Relaxed structures: Y0.5Bi0.5ScO3/AgNbO3 on SrTiO3(001)

Each layer is strained to the substrate's lattice, and an alloy is one ordered cell. In a superlattice, the layers' middles were held while the interfaces relaxed.

A superlattice of the two layers (Ag11Bi6Nb11O72Sc13Y7), relaxed in r2SCAN:
120
Lattice="5.524 0 0 0 5.524 0 0 0 48.1083" pbc="T T T"
Sc 2.77 2.788 0.016
O 3.805 0.922 0.139
Nb 5.46 5.516 0.058
O 4.606 3.744 0.156
O 0.344 0.105 1.939
Ag 2.777 5.377 1.948
Ag 5.509 2.617 1.961
O 2.416 2.899 2.037
O 3.931 1.162 3.705
O 4.4 3.926 3.73
Nb 2.732 2.617 3.91
Nb 0.035 5.384 3.996
O 1.141 1.612 4.189
O 1.632 4.404 4.184
Ag 2.783 0.028 5.939
O 3.045 2.721 5.934
Ag 5.476 2.763 5.934
O 5.223 5.474 5.922
O 1.154 1.606 7.698
O 1.608 4.368 7.698
Nb 0 0 7.897
Nb 2.762 2.762 7.897
O 3.916 1.156 8.097
O 4.37 3.918 8.097
O 0.277 0.057 9.871
Ag 0.002 2.713 9.871
O 2.485 2.819 9.871
Ag 2.76 5.475 9.871
O 3.916 1.156 11.646
O 4.37 3.918 11.646
Nb 0 0 11.846
Nb 2.762 2.762 11.846
O 1.154 1.606 12.045
O 1.608 4.368 12.045
Ag 2.764 0.049 13.82
O 3.039 2.705 13.82
Ag 5.522 2.811 13.82
O 5.247 5.467 13.82
O 1.163 1.592 15.559
O 1.622 4.386 15.606
Nb 2.622 2.785 15.765
Nb 5.384 5.497 15.827
O 3.927 1.169 16.012
O 4.372 3.9 16.01
Ag 2.681 0.012 17.746
O 0.304 0.085 17.775
Ag 0.021 2.665 17.751
O 2.421 2.778 17.781
O 4.432 3.864 19.391
O 3.854 1.067 19.551
Nb 2.826 2.93 19.736
Nb 5.473 0.116 19.78
O 1.221 1.5 20.122
O 1.708 4.418 20.138
O 3.232 2.621 21.6
O 4.975 5.326 21.631
Y 2.723 0.375 21.848
Ag 0.022 2.978 21.924
O 1.224 1.602 23.179
O 1.875 4.581 23.357
Sc 2.753 2.806 23.728
Sc 0.096 5.52 23.756
O 3.841 1.062 24.048
O 4.419 3.93 24.351
Y 2.888 5.266 25.673
O 0.708 0.151 25.764
Bi 5.452 2.569 25.758
O 2.158 3.049 25.757
O 3.82 1.065 27.233
O 4.452 3.863 27.263
Sc 0.013 0.012 27.788
Sc 2.776 2.771 27.791
O 1.128 1.65 28.35
O 1.726 4.466 28.315
Y 2.664 0.286 29.838
O 3.392 2.481 29.827
Bi 0.093 2.999 29.818
O 4.833 5.371 29.825
O 1.105 1.654 31.318
O 1.73 4.478 31.374
Sc 0 0 31.868
Sc 2.762 2.762 31.868
O 3.794 1.046 32.362
O 4.419 3.87 32.417
O 0.69 0.157 33.898
Bi 5.441 2.534 33.898
O 2.139 3.039 33.898
Y 2.855 5.239 33.898
O 3.794 1.046 35.434
O 4.419 3.87 35.379
Sc 0 0 35.928
Sc 2.762 2.762 35.928
O 1.73 4.478 36.422
O 1.105 1.654 36.477
Y 2.669 0.285 37.958
O 3.385 2.485 37.958
Bi 0.083 2.99 37.958
O 4.834 5.367 37.958
O 1.106 1.65 39.438
O 1.729 4.473 39.489
Sc 2.762 2.759 39.984
Sc 0 5.522 39.981
O 3.796 1.044 40.49
O 4.416 3.871 40.547
O 0.694 0.14 42.006
Bi 5.44 2.534 42.015
O 2.139 3.031 42.009
Y 2.862 5.23 42.026
O 4.434 3.846 43.516
O 3.798 1.019 43.582
Sc 2.741 2.746 44.037
Sc 0.034 5.517 44.01
O 1.741 4.467 44.512
O 1.133 1.612 44.585
Y 2.669 0.291 46.041
O 3.328 2.504 46.064
Bi 0.022 3.009 46.091
O 4.891 5.331 46.081
O 1.594 4.387 47.524
O 1.123 1.478 47.558
